Relaxed structures from a DFT study of P substituting for Sc at the Σ5 (310)[001] symmetric tilt grain boundary in L12 Al3Sc

They can include metastable forms and reference structures, such as a clean host or a free molecule. Learned potentials proposed many of the starting structures, and made any amorphous part.

A periodic cell (Al132PSc43), relaxed in r2SCAN with the first 24 atoms held:
176
Lattice="8.1732 0 0 4.0866 12.923 0 0 0 29.1493" pbc="T T T"
Al 3.065 8.679 0.652
Al 7.152 8.679 0.652
Al 3.065 2.18 0.864
Al 7.152 2.18 0.864
Al 1.022 0.281 1.239
Al 5.108 0.281 1.239
Al 5.108 6.674 1.205
Al 9.195 6.674 1.205
Al 3.065 4.714 1.862
Al 7.152 4.714 1.862
Sc 7.152 11.267 1.947
Sc 11.238 11.267 1.947
Al 3.065 8.885 27.265
Al 7.152 8.885 27.265
Al 3.065 2.257 27.366
Al 7.152 2.257 27.366
Sc 5.108 10.694 28.375
Sc 9.195 10.694 28.375
Al 7.152 12.734 28.604
Al 11.238 12.734 28.604
Sc 5.108 3.984 28.725
Sc 9.195 3.984 28.725
Al 3.065 6.12 28.768
Al 7.152 6.12 28.768
Al 5.109 9.31 2.428
Al 9.195 9.31 2.426
Al 1.022 2.92 2.5
Al 5.109 2.92 2.499
Al 3.067 0.921 3.25
Al 7.153 0.922 3.248
Sc 3.066 7.356 3.21
Sc 7.152 7.354 3.212
Al 5.109 5.426 3.848
Al 9.196 5.427 3.849
Al 5.109 11.909 3.841
Al 9.194 11.908 3.843
Sc 3.067 3.515 4.533
Sc 7.154 3.515 4.534
Al 7.152 9.947 4.476
Al 11.238 9.948 4.479
Al 1.024 1.565 5.146
Al 5.109 1.565 5.144
Al 5.109 8.009 5.133
Al 9.197 8.01 5.132
Al 3.068 6.075 5.804
Al 7.152 6.073 5.806
Sc 7.151 12.544 5.774
Sc 11.238 12.547 5.772
Al 5.112 10.596 6.411
Al 9.192 10.598 6.416
Al 5.11 4.145 6.465
Al 9.197 4.145 6.465
Al 3.065 2.199 7.108
Al 7.153 2.2 7.105
Sc 7.152 8.648 7.077
Sc 3.066 8.653 7.083
Al 1.025 0.269 7.723
Al 5.103 0.274 7.717
Al 5.111 6.709 7.738
Al 9.197 6.709 7.735
Al 7.147 11.244 8.339
Al 11.239 11.256 8.33
Sc 3.065 4.767 8.412
Sc 7.154 4.768 8.413
Al 5.119 9.292 8.987
Al 9.182 9.283 8.994
Al 1.021 2.842 9.073
Al 5.106 2.842 9.079
Sc 3.061 0.887 9.675
Sc 7.152 0.901 9.661
Al 3.066 7.334 9.683
Al 7.159 7.335 9.717
Al 9.195 11.899 10.245
Al 5.102 11.897 10.297
Al 5.112 5.446 10.371
Al 9.194 5.451 10.378
Sc 11.243 9.951 10.814
Sc 7.136 9.95 10.885
Al 3.062 3.442 11.03
Al 7.154 3.451 11.035
Al 5.178 8.035 11.639
Al 1.011 1.516 11.671
Al 5.105 1.484 11.689
Al 9.154 8.06 11.674
Al 7.13 12.462 12.331
Al 11.231 12.503 12.266
Sc 3.072 6.11 12.382
Sc 7.155 6.059 12.459
Al 5.095 4.018 12.699
Al 9.21 4.035 12.71
Al 9.153 10.671 12.675
Al 5.07 10.59 12.802
P 3.107 8.769 13.106
Sc 3.064 2.171 13.829
Sc 7.137 2.206 13.814
Al 5.136 0.035 14.095
Al 0.97 0.118 14.053
Al 5.045 7.008 14.234
Sc 7.206 9.052 14.214
Al 9.269 6.949 14.265
Al 10.189 9.946 14.901
Al 5.162 4.284 15.23
Al 9.147 4.259 15.243
Al 5.059 10.661 15.462
Al 3.084 6.175 15.812
Al 7.152 6.245 15.762
Al 7.147 12.575 15.842
Al 11.216 12.576 15.88
Sc 1.014 1.636 16.521
Sc 5.101 1.632 16.513
Al 5.212 8.213 16.543
Al 9.097 8.234 16.571
Al 3.065 3.604 16.984
Al 7.15 3.593 17.035
Al 7.194 10.081 17.112
Al 11.237 10.052 17.263
Sc 5.114 5.566 17.813
Sc 9.197 5.576 17.805
Al 9.189 11.957 17.766
Al 5.109 12.002 17.851
Al 3.065 1.014 18.433
Al 7.142 1.016 18.438
Al 3.066 7.5 18.446
Al 7.147 7.5 18.47
Al 1.026 2.971 19.063
Al 5.101 2.969 19.064
Sc 5.114 9.419 19.159
Sc 9.188 9.415 19.185
Al 3.063 4.902 19.733
Al 7.153 4.91 19.733
Al 7.153 11.368 19.75
Al 11.23 11.374 19.773
Sc 1.018 0.389 20.383
Sc 5.105 0.385 20.375
Al 5.106 6.842 20.413
Al 9.198 6.837 20.413
Al 3.063 2.329 21.016
Al 7.147 2.329 21.015
Al 3.072 8.782 21.076
Al 7.147 8.775 21.075
Sc 5.107 4.267 21.69
Sc 9.193 4.265 21.69
Al 5.112 10.728 21.71
Al 9.189 10.732 21.712
Al 3.065 6.2 22.331
Al 7.15 6.201 22.335
Al 7.151 12.662 22.322
Al 11.236 12.663 22.325
Al 1.019 1.684 22.953
Al 5.106 1.683 22.951
Sc 5.108 8.14 23.014
Sc 9.195 8.143 23.009
Al 3.064 3.633 23.626
Al 7.151 3.633 23.626
Al 7.15 10.082 23.661
Al 11.239 10.082 23.66
Al 5.109 5.565 24.327
Al 9.192 5.566 24.326
Sc 5.108 12.037 24.265
Sc 9.194 12.036 24.264
Al 3.065 1.028 24.886
Al 7.151 1.028 24.888
Al 3.066 7.457 24.948
Al 7.153 7.457 24.948
Sc 1.021 2.967 25.491
Sc 5.107 2.967 25.491
Al 5.107 9.487 25.598
Al 9.195 9.486 25.598
Al 7.15 11.404 26.233
Al 11.237 11.403 26.233
Al 3.065 4.861 26.344
Al 7.151 4.862 26.344
Al 1.021 0.449 26.904
Al 5.108 0.449 26.904
Sc 5.108 6.9 26.947
Sc 9.194 6.9 26.946

A periodic cell (Al132PSc43), relaxed in r2SCAN with the first 24 atoms held:
176
Lattice="8.1732 0 0 4.0866 12.923 0 0 0 29.1493" pbc="T T T"
Al 3.065 8.679 0.652
Al 7.152 8.679 0.652
Al 3.065 2.18 0.864
Al 7.152 2.18 0.864
Al 1.022 0.281 1.239
Al 5.108 0.281 1.239
Al 5.108 6.674 1.205
Al 9.195 6.674 1.205
Al 3.065 4.714 1.862
Al 7.152 4.714 1.862
Sc 7.152 11.267 1.947
Sc 11.238 11.267 1.947
Al 3.065 8.885 27.265
Al 7.152 8.885 27.265
Al 3.065 2.257 27.366
Al 7.152 2.257 27.366
Sc 5.108 10.694 28.375
Sc 9.195 10.694 28.375
Al 7.152 12.734 28.604
Al 11.238 12.734 28.604
Sc 5.108 3.984 28.725
Sc 9.195 3.984 28.725
Al 3.065 6.12 28.768
Al 7.152 6.12 28.768
Al 5.107 9.313 2.429
Al 9.195 9.313 2.431
Al 1.024 2.919 2.502
Al 5.107 2.919 2.502
Sc 3.065 7.361 3.219
Sc 7.152 7.363 3.208
Al 3.066 0.923 3.255
Al 7.151 0.922 3.253
Al 5.111 5.434 3.847
Al 9.191 5.433 3.848
Al 5.107 11.91 3.849
Al 9.195 11.911 3.849
Sc 3.065 3.524 4.543
Sc 7.153 3.518 4.531
Al 7.15 9.952 4.487
Al 11.238 9.954 4.484
Al 1.021 1.567 5.148
Al 5.11 1.567 5.147
Al 5.111 8.02 5.144
Al 9.193 8.021 5.144
Al 3.065 6.093 5.816
Al 7.151 6.084 5.802
Sc 11.237 12.545 5.786
Sc 7.151 12.55 5.783
Al 5.108 10.604 6.433
Al 9.194 10.604 6.432
Al 5.115 4.15 6.46
Al 9.189 4.151 6.46
Al 3.065 2.202 7.106
Al 7.151 2.202 7.105
Sc 3.064 8.672 7.101
Sc 7.151 8.657 7.114
Al 1.016 0.281 7.734
Al 5.112 0.281 7.734
Al 5.117 6.719 7.747
Al 9.185 6.719 7.748
Sc 3.064 4.772 8.385
Sc 7.15 4.767 8.392
Al 7.151 11.268 8.353
Al 11.237 11.256 8.38
Al 5.106 9.3 9.034
Al 9.194 9.3 9.036
Al 1.018 2.856 9.062
Al 5.109 2.856 9.061
Sc 3.063 0.907 9.671
Sc 7.15 0.917 9.691
Al 3.063 7.292 9.696
Al 7.15 7.337 9.706
Al 5.093 11.932 10.309
Al 9.206 11.932 10.308
Al 5.087 5.449 10.368
Al 9.212 5.449 10.368
Sc 11.236 9.934 10.928
Sc 7.149 10.03 10.869
Al 3.064 3.509 11.008
Al 7.15 3.465 11.038
Al 1.031 1.57 11.666
Al 5.097 1.57 11.666
Al 5.311 8.109 11.745
Al 8.99 8.109 11.742
P 3.063 7.381 12.145
Al 7.151 12.531 12.314
Al 11.237 12.477 12.337
Sc 7.15 5.997 12.373
Al 5.007 4.151 12.705
Al 9.294 4.152 12.705
Al 5.144 10.707 12.81
Al 9.156 10.708 12.81
Sc 3.063 2.224 13.811
Sc 7.15 2.251 13.799
Al 1.023 0.202 14.04
Al 5.103 0.202 14.04
Al 4.979 6.705 14.083
Al 9.326 6.705 14.081
Sc 7.151 8.838 14.143
Sc 3.064 8.984 14.214
Al 5.1 4.238 15.259
Al 9.205 4.236 15.259
Al 5.13 10.722 15.46
Al 9.168 10.722 15.458
Al 7.152 6.252 15.754
Al 11.238 12.632 15.81
Al 7.152 12.66 15.832
Al 3.066 6.255 15.871
Al 5.127 8.157 16.411
Al 9.178 8.158 16.41
Sc 1.016 1.654 16.535
Sc 5.115 1.654 16.535
Al 3.066 3.603 17.04
Al 7.152 3.619 17.001
Al 7.151 9.985 17.092
Al 11.236 9.987 17.078
Sc 5.119 5.554 17.826
Sc 9.185 5.553 17.826
Al 5.108 11.998 17.835
Al 9.195 11.997 17.835
Al 3.066 1.011 18.437
Al 7.153 1.009 18.434
Al 3.066 7.484 18.429
Al 7.152 7.484 18.432
Al 1.022 2.965 19.081
Al 5.111 2.965 19.081
Sc 5.106 9.404 19.117
Sc 9.196 9.404 19.117
Al 3.065 4.902 19.741
Al 7.152 4.903 19.744
Al 7.151 11.353 19.736
Al 11.238 11.352 19.734
Sc 1.022 0.372 20.37
Sc 5.111 0.372 20.37
Al 5.108 6.838 20.401
Al 9.196 6.838 20.401
Al 3.065 2.319 21.021
Al 7.152 2.32 21.022
Al 7.152 8.77 21.048
Al 3.066 8.773 21.052
Sc 5.109 4.263 21.694
Sc 9.195 4.263 21.695
Al 5.109 10.714 21.688
Al 9.194 10.714 21.688
Al 3.066 6.198 22.327
Al 7.152 6.198 22.329
Al 7.152 12.65 22.313
Al 11.239 12.649 22.313
Al 1.022 1.673 22.951
Al 5.11 1.674 22.951
Sc 5.109 8.136 23.002
Sc 9.196 8.136 23.002
Al 3.066 3.626 23.626
Al 7.152 3.626 23.626
Al 7.153 10.074 23.647
Al 11.239 10.074 23.646
Al 5.109 5.561 24.324
Al 9.195 5.561 24.323
Sc 5.109 12.026 24.253
Sc 9.195 12.027 24.253
Al 3.066 1.02 24.882
Al 7.152 1.02 24.882
Al 3.067 7.456 24.942
Al 7.153 7.456 24.942
Sc 1.022 2.962 25.489
Sc 5.109 2.962 25.489
Al 5.108 9.483 25.592
Al 9.196 9.483 25.592
Al 7.151 11.4 26.228
Al 11.238 11.4 26.227
Al 3.066 4.859 26.343
Al 7.152 4.858 26.343
Al 1.022 0.444 26.899
Al 5.108 0.444 26.899
Sc 5.108 6.898 26.944
Sc 9.195 6.899 26.943

A periodic cell (Al132PSc43), relaxed in r2SCAN with the first 24 atoms held:
176
Lattice="8.1732 0 0 4.0866 12.923 0 0 0 29.1493" pbc="T T T"
Al 3.065 8.679 0.652
Al 7.152 8.679 0.652
Al 3.065 2.18 0.864
Al 7.152 2.18 0.864
Al 1.022 0.281 1.239
Al 5.108 0.281 1.239
Al 5.108 6.674 1.205
Al 9.195 6.674 1.205
Al 3.065 4.714 1.862
Al 7.152 4.714 1.862
Sc 7.152 11.267 1.947
Sc 11.238 11.267 1.947
Al 3.065 8.885 27.265
Al 7.152 8.885 27.265
Al 3.065 2.257 27.366
Al 7.152 2.257 27.366
Sc 5.108 10.694 28.375
Sc 9.195 10.694 28.375
Al 7.152 12.734 28.604
Al 11.238 12.734 28.604
Sc 5.108 3.984 28.725
Sc 9.195 3.984 28.725
Al 3.065 6.12 28.768
Al 7.152 6.12 28.768
Al 5.108 9.312 2.432
Al 9.195 9.312 2.432
Al 1.023 2.919 2.504
Al 5.109 2.919 2.504
Sc 3.065 7.357 3.216
Sc 7.153 7.357 3.216
Al 3.066 0.922 3.256
Al 7.152 0.921 3.255
Al 5.109 5.429 3.851
Al 9.195 5.429 3.851
Al 5.109 11.909 3.851
Al 9.194 11.909 3.851
Sc 3.067 3.518 4.54
Sc 7.152 3.518 4.538
Al 11.239 9.95 4.487
Al 7.151 9.95 4.488
Al 5.109 8.017 5.144
Al 9.195 8.015 5.146
Al 1.023 1.566 5.155
Al 5.109 1.565 5.156
Al 3.064 6.082 5.815
Al 7.153 6.082 5.815
Sc 7.152 12.545 5.79
Sc 11.239 12.546 5.788
Al 5.11 10.597 6.433
Al 9.196 10.599 6.434
Al 9.196 4.15 6.471
Al 5.11 4.151 6.473
Al 3.069 2.203 7.116
Al 7.15 2.204 7.111
Sc 3.064 8.656 7.101
Sc 7.152 8.658 7.104
Al 1.025 0.269 7.737
Al 5.107 0.27 7.737
Al 5.109 6.723 7.742
Al 9.194 6.721 7.746
Sc 3.063 4.786 8.423
Sc 7.155 4.784 8.424
Al 7.149 11.246 8.371
Al 11.24 11.245 8.363
Al 5.11 9.291 9.035
Al 9.193 9.291 9.039
Al 1.024 2.844 9.063
Al 5.108 2.845 9.071
Sc 3.061 0.891 9.699
Sc 7.16 0.895 9.674
Al 3.065 7.359 9.735
Al 7.153 7.361 9.738
Al 5.107 11.892 10.305
Al 9.202 11.894 10.3
Al 5.111 5.469 10.355
Al 9.194 5.46 10.372
Sc 11.236 9.945 10.893
Sc 7.152 9.957 10.914
Al 7.176 3.445 11.022
Al 3.046 3.455 11.01
Al 5.129 1.515 11.636
Al 1.014 1.523 11.673
Al 5.106 8.063 11.758
Al 9.196 8.054 11.772
Al 11.248 12.467 12.295
Sc 3.078 6.027 12.356
Sc 7.143 6.028 12.356
Al 7.149 12.448 12.354
Al 5.115 4.04 12.677
Al 9.192 4.058 12.782
Al 5.09 10.649 12.78
Al 9.218 10.652 12.785
Sc 3.115 2.205 13.692
Sc 7.112 2.231 13.776
Al 5.161 0.159 14.031
Al 1.008 0.198 14.066
Sc 3.064 8.898 14.142
Sc 7.172 8.946 14.146
Al 9.188 6.721 14.195
Al 5.121 6.809 14.19
Al 5.203 4.266 15.226
Al 9.228 4.043 15.351
Al 9.259 10.696 15.444
Al 5.085 10.765 15.418
Al 7.197 12.477 15.729
Al 3.072 6.197 15.769
Al 7.156 6.253 15.791
Al 11.313 12.766 15.868
P 2.23 1.801 16.132
Al 5.117 8.209 16.432
Al 9.216 8.179 16.426
Sc 5.04 1.675 16.506
Al 7.209 3.523 17.008
Al 7.148 9.991 17.063
Al 11.26 10.009 17.079
Al 3.108 3.748 17.204
Sc 5.152 5.571 17.808
Sc 9.181 5.583 17.802
Al 5.092 12.021 17.817
Al 9.173 12.027 17.804
Al 2.966 1.001 18.396
Al 7.201 1.032 18.368
Al 3.073 7.486 18.411
Al 7.161 7.499 18.428
Al 0.997 2.962 19.027
Al 5.123 2.966 19.063
Sc 5.105 9.385 19.118
Sc 9.195 9.421 19.09
Al 7.165 4.904 19.734
Al 7.136 11.355 19.703
Al 11.24 11.362 19.718
Al 3.054 4.922 19.751
Sc 5.103 0.38 20.347
Sc 1.013 0.372 20.372
Al 5.108 6.841 20.4
Al 9.198 6.845 20.395
Al 3.046 2.336 20.986
Al 7.158 2.323 21.008
Al 3.061 8.773 21.046
Al 7.154 8.781 21.047
Sc 5.104 4.26 21.671
Sc 9.188 4.277 21.709
Al 5.108 10.714 21.679
Al 9.192 10.718 21.674
Al 3.066 6.207 22.33
Al 7.147 6.205 22.322
Al 7.153 12.655 22.292
Al 11.233 12.655 22.299
Al 1.021 1.682 22.942
Al 5.105 1.678 22.939
Sc 5.108 8.142 23.001
Sc 9.196 8.137 23.003
Al 3.066 3.625 23.619
Al 7.146 3.627 23.621
Al 7.153 10.078 23.64
Al 11.238 10.079 23.638
Sc 5.109 12.033 24.24
Sc 9.193 12.031 24.241
Al 5.106 5.563 24.32
Al 9.191 5.566 24.325
Al 3.066 1.025 24.876
Al 7.15 1.024 24.872
Al 3.066 7.46 24.942
Al 7.152 7.458 24.941
Sc 1.02 2.965 25.485
Sc 5.108 2.964 25.49
Al 5.108 9.487 25.589
Al 9.195 9.487 25.59
Al 7.15 11.403 26.224
Al 11.238 11.403 26.223
Al 3.064 4.86 26.343
Al 7.151 4.859 26.343
Al 1.022 0.444 26.894
Al 5.108 0.445 26.895
Sc 5.107 6.9 26.944
Sc 9.194 6.898 26.942

A periodic cell (Al132PSc43), relaxed in r2SCAN with the first 24 atoms held:
176
Lattice="8.1732 0 0 4.0866 12.923 0 0 0 29.1493" pbc="T T T"
Al 3.065 8.679 0.652
Al 7.152 8.679 0.652
Al 3.065 2.18 0.864
Al 7.152 2.18 0.864
Al 1.022 0.281 1.239
Al 5.108 0.281 1.239
Al 5.108 6.674 1.205
Al 9.195 6.674 1.205
Al 3.065 4.714 1.862
Al 7.152 4.714 1.862
Sc 7.152 11.267 1.947
Sc 11.238 11.267 1.947
Al 3.065 8.885 27.265
Al 7.152 8.885 27.265
Al 3.065 2.257 27.366
Al 7.152 2.257 27.366
Sc 5.108 10.694 28.375
Sc 9.195 10.694 28.375
Al 7.152 12.734 28.604
Al 11.238 12.734 28.604
Sc 5.108 3.984 28.725
Sc 9.195 3.984 28.725
Al 3.065 6.12 28.768
Al 7.152 6.12 28.768
Al 5.108 9.312 2.429
Al 9.194 9.313 2.43
Al 1.023 2.92 2.503
Al 5.108 2.92 2.504
Sc 3.065 7.362 3.224
Sc 7.152 7.36 3.215
Al 3.066 0.922 3.258
Al 7.152 0.922 3.256
Al 5.11 5.431 3.851
Al 9.193 5.431 3.851
Al 5.109 11.911 3.852
Al 9.193 11.911 3.852
Sc 3.066 3.525 4.54
Sc 7.153 3.514 4.534
Al 7.151 9.954 4.484
Al 11.238 9.957 4.489
Al 5.112 8.019 5.143
Al 9.191 8.02 5.144
Al 1.025 1.566 5.157
Al 5.107 1.565 5.156
Al 3.064 6.085 5.824
Al 7.151 6.082 5.809
Sc 7.151 12.543 5.798
Sc 11.238 12.548 5.783
Al 5.104 10.599 6.441
Al 9.199 10.599 6.442
Al 5.109 4.154 6.471
Al 9.194 4.155 6.472
Al 3.064 2.2 7.111
Al 7.151 2.204 7.104
Sc 3.064 8.662 7.083
Sc 7.15 8.662 7.075
Al 1.015 0.26 7.736
Al 5.113 0.26 7.736
Al 5.112 6.741 7.754
Al 9.189 6.741 7.756
Sc 3.063 4.781 8.425
Sc 7.15 4.798 8.422
Al 7.15 11.238 8.357
Al 11.237 11.204 8.432
Al 1.024 2.842 9.065
Al 5.102 2.842 9.065
Al 5.069 9.326 9.07
Al 9.229 9.327 9.069
Sc 3.063 0.876 9.677
Sc 7.15 0.906 9.651
Al 3.064 7.421 9.684
Al 7.15 7.375 9.7
Al 5.044 11.855 10.307
Al 9.254 11.855 10.308
Al 5.103 5.463 10.361
Al 9.192 5.462 10.362
Sc 7.149 9.997 10.878
Al 3.063 3.439 11.008
Al 7.149 3.425 11.01
Al 1.015 1.501 11.641
Al 5.112 1.502 11.642
P 3.062 8.835 11.68
Al 5.315 8.025 11.771
Al 8.982 8.025 11.772
Al 7.15 12.457 12.342
Al 11.236 12.483 12.259
Sc 7.15 5.94 12.399
Sc 3.063 6.056 12.366
Al 5.086 4.01 12.687
Al 9.213 4.009 12.687
Al 5.043 10.625 12.719
Al 9.256 10.624 12.719
Sc 3.064 2.205 13.787
Sc 7.15 2.232 13.803
Al 0.998 0.171 14.016
Al 5.129 0.171 14.015
Sc 7.149 8.966 14.135
Al 5.131 6.78 14.238
Al 9.171 6.78 14.239
Sc 3.065 8.915 14.257
Al 5.119 4.23 15.225
Al 9.186 4.229 15.225
Al 5.099 10.744 15.405
Al 9.202 10.742 15.405
Al 3.065 6.234 15.784
Al 7.151 6.25 15.815
Al 7.152 12.626 15.784
Al 11.239 12.633 15.824
Sc 1.026 1.651 16.517
Sc 5.105 1.651 16.517
Al 5.122 8.225 16.46
Al 9.184 8.225 16.46
Al 3.066 3.604 17.005
Al 7.152 3.6 17.01
Al 7.151 10.016 17.083
Al 11.237 10.018 17.099
Sc 5.108 5.563 17.793
Sc 9.195 5.564 17.792
Al 5.117 11.997 17.827
Al 9.185 11.996 17.827
Al 3.066 1.012 18.426
Al 7.152 1.008 18.424
Al 3.065 7.495 18.427
Al 7.152 7.497 18.441
Al 1.023 2.968 19.064
Al 5.109 2.968 19.064
Sc 5.106 9.406 19.129
Sc 9.195 9.406 19.129
Al 3.064 4.905 19.724
Al 7.151 4.904 19.725
Al 7.151 11.355 19.736
Al 11.237 11.358 19.731
Sc 1.021 0.375 20.366
Sc 5.11 0.375 20.366
Al 5.107 6.837 20.394
Al 9.196 6.837 20.394
Al 3.064 2.322 21.008
Al 7.151 2.323 21.01
Al 3.065 8.769 21.052
Al 7.152 8.771 21.053
Sc 5.108 4.263 21.683
Sc 9.195 4.263 21.683
Al 5.108 10.717 21.691
Al 9.195 10.717 21.691
Al 3.065 6.199 22.322
Al 7.152 6.199 22.32
Al 7.152 12.651 22.31
Al 11.238 12.653 22.31
Al 1.022 1.676 22.944
Al 5.108 1.676 22.944
Sc 5.109 8.136 22.999
Sc 9.195 8.135 23
Al 3.065 3.627 23.619
Al 7.151 3.627 23.619
Al 7.152 10.075 23.647
Al 11.239 10.075 23.646
Al 5.108 5.562 24.318
Al 9.194 5.562 24.319
Sc 5.108 12.029 24.252
Sc 9.196 12.029 24.252
Al 3.066 1.023 24.879
Al 7.152 1.023 24.879
Al 3.067 7.456 24.94
Al 7.153 7.456 24.94
Sc 1.022 2.963 25.485
Sc 5.108 2.964 25.486
Al 5.108 9.483 25.592
Al 9.195 9.484 25.592
Al 7.151 11.401 26.228
Al 11.237 11.401 26.227
Al 3.065 4.859 26.341
Al 7.152 4.859 26.341
Al 1.021 0.445 26.898
Al 5.109 0.445 26.898
Sc 5.108 6.897 26.942
Sc 9.195 6.898 26.942

A periodic cell (Al132PSc43), relaxed in r2SCAN with the first 24 atoms held:
176
Lattice="8.1732 0 0 4.0866 12.923 0 0 0 29.1493" pbc="T T T"
Al 3.065 8.679 0.652
Al 7.152 8.679 0.652
Al 3.065 2.18 0.864
Al 7.152 2.18 0.864
Al 1.022 0.281 1.239
Al 5.108 0.281 1.239
Al 5.108 6.674 1.205
Al 9.195 6.674 1.205
Al 3.065 4.714 1.862
Al 7.152 4.714 1.862
Sc 7.152 11.267 1.947
Sc 11.238 11.267 1.947
Al 3.065 8.885 27.265
Al 7.152 8.885 27.265
Al 3.065 2.257 27.366
Al 7.152 2.257 27.366
Sc 5.108 10.694 28.375
Sc 9.195 10.694 28.375
Al 7.152 12.734 28.604
Al 11.238 12.734 28.604
Sc 5.108 3.984 28.725
Sc 9.195 3.984 28.725
Al 3.065 6.12 28.768
Al 7.152 6.12 28.768
Al 5.108 9.311 2.432
Al 9.195 9.311 2.432
Al 1.022 2.92 2.499
Al 5.108 2.92 2.499
Sc 3.065 7.355 3.216
Sc 7.152 7.356 3.217
Al 3.066 0.918 3.251
Al 7.151 0.918 3.25
Al 5.108 5.429 3.848
Al 9.195 5.429 3.847
Al 5.108 11.905 3.847
Al 9.194 11.904 3.847
Sc 3.065 3.519 4.531
Sc 7.152 3.518 4.525
Al 7.15 9.945 4.488
Al 11.238 9.944 4.486
Al 1.02 1.564 5.143
Al 5.109 1.563 5.143
Al 5.108 8.011 5.147
Al 9.195 8.011 5.147
Al 3.064 6.08 5.813
Al 7.151 6.077 5.815
Sc 7.15 12.541 5.785
Sc 11.237 12.538 5.779
Al 5.106 10.588 6.429
Al 9.196 10.588 6.43
Al 5.11 4.148 6.463
Al 9.191 4.149 6.463
Al 3.064 2.206 7.089
Al 7.151 2.202 7.093
Sc 3.064 8.643 7.109
Sc 7.15 8.648 7.109
Al 1.014 0.261 7.713
Al 5.113 0.261 7.713
Al 5.109 6.715 7.755
Al 9.191 6.715 7.754
Sc 3.063 4.787 8.408
Sc 7.15 4.779 8.42
Al 7.15 11.23 8.357
Al 11.236 11.23 8.362
Al 1.018 2.84 9.045
Al 5.108 2.839 9.044
Al 5.102 9.282 9.044
Al 9.197 9.282 9.045
Sc 3.063 0.88 9.618
Sc 7.15 0.873 9.648
Al 7.151 7.338 9.764
Al 3.062 7.354 9.757
Al 5.106 11.888 10.281
Al 9.193 11.889 10.282
Al 5.107 5.438 10.388
Al 9.191 5.439 10.386
Sc 7.149 9.941 10.898
Sc 11.236 9.969 10.929
Al 3.063 3.403 10.995
Al 7.15 3.432 11.006
Al 1.026 1.505 11.591
Al 5.104 1.504 11.592
Al 5.111 8.058 11.77
Al 9.188 8.059 11.769
Al 7.149 12.505 12.22
Sc 3.062 6.024 12.367
Sc 7.15 5.974 12.427
Al 11.236 12.473 12.386
Al 5.033 3.926 12.704
Al 9.266 3.926 12.702
Al 5.15 10.698 12.785
Al 9.147 10.697 12.785
Sc 7.151 2.224 13.723
Al 1.198 0.378 14.004
Al 4.929 0.376 14.006
Al 5.085 6.857 14.202
Al 9.213 6.859 14.203
Sc 7.148 8.948 14.16
Sc 3.062 9.04 14.159
P 3.066 1.999 14.918
Al 5.267 4.309 15.206
Al 9.044 4.31 15.204
Al 5.133 10.814 15.426
Al 9.163 10.816 15.426
Al 11.238 12.722 15.629
Al 3.064 6.239 15.768
Al 7.151 6.337 15.791
Al 7.153 12.598 15.977
Al 5.088 8.245 16.439
Al 9.218 8.247 16.439
Sc 1.026 1.696 16.544
Sc 5.107 1.695 16.545
Al 3.067 3.65 17.065
Al 7.153 3.627 17.093
Al 7.15 9.99 17.084
Al 11.236 10.055 17.061
Sc 5.104 5.571 17.797
Sc 9.202 5.57 17.797
Al 5.092 12.022 17.84
Al 9.212 12.023 17.84
Al 7.153 1.02 18.426
Al 3.065 7.511 18.416
Al 7.152 7.501 18.43
Al 3.066 1.025 18.491
Al 1.031 2.986 19.094
Al 5.101 2.989 19.094
Sc 5.103 9.421 19.111
Sc 9.198 9.42 19.113
Al 3.065 4.927 19.743
Al 7.151 4.924 19.735
Al 7.151 11.367 19.727
Al 11.238 11.365 19.742
Sc 1.014 0.383 20.382
Sc 5.118 0.384 20.382
Al 5.109 6.852 20.391
Al 9.196 6.852 20.392
Al 3.065 2.333 21.035
Al 7.152 2.339 21.021
Al 3.065 8.779 21.048
Al 7.152 8.783 21.048
Sc 5.11 4.279 21.698
Sc 9.195 4.279 21.698
Al 5.112 10.723 21.69
Al 9.192 10.723 21.69
Al 3.066 6.212 22.327
Al 7.152 6.213 22.326
Al 7.152 12.656 22.319
Al 11.239 12.66 22.318
Al 1.022 1.687 22.956
Al 5.109 1.686 22.956
Sc 5.109 8.142 22.999
Sc 9.196 8.143 22.999
Al 3.066 3.636 23.629
Al 7.152 3.636 23.629
Al 7.153 10.082 23.647
Al 11.24 10.08 23.645
Al 5.109 5.571 24.325
Al 9.195 5.571 24.325
Sc 5.108 12.035 24.255
Sc 9.197 12.034 24.255
Al 3.066 1.028 24.881
Al 7.153 1.029 24.883
Al 3.067 7.462 24.942
Al 7.153 7.462 24.942
Sc 1.022 2.97 25.492
Sc 5.108 2.97 25.492
Al 5.108 9.488 25.593
Al 9.195 9.488 25.593
Al 7.151 11.403 26.229
Al 11.238 11.404 26.229
Al 3.066 4.863 26.344
Al 7.152 4.864 26.343
Al 1.022 0.448 26.899
Al 5.108 0.448 26.9
Sc 5.108 6.902 26.945
Sc 9.195 6.902 26.945
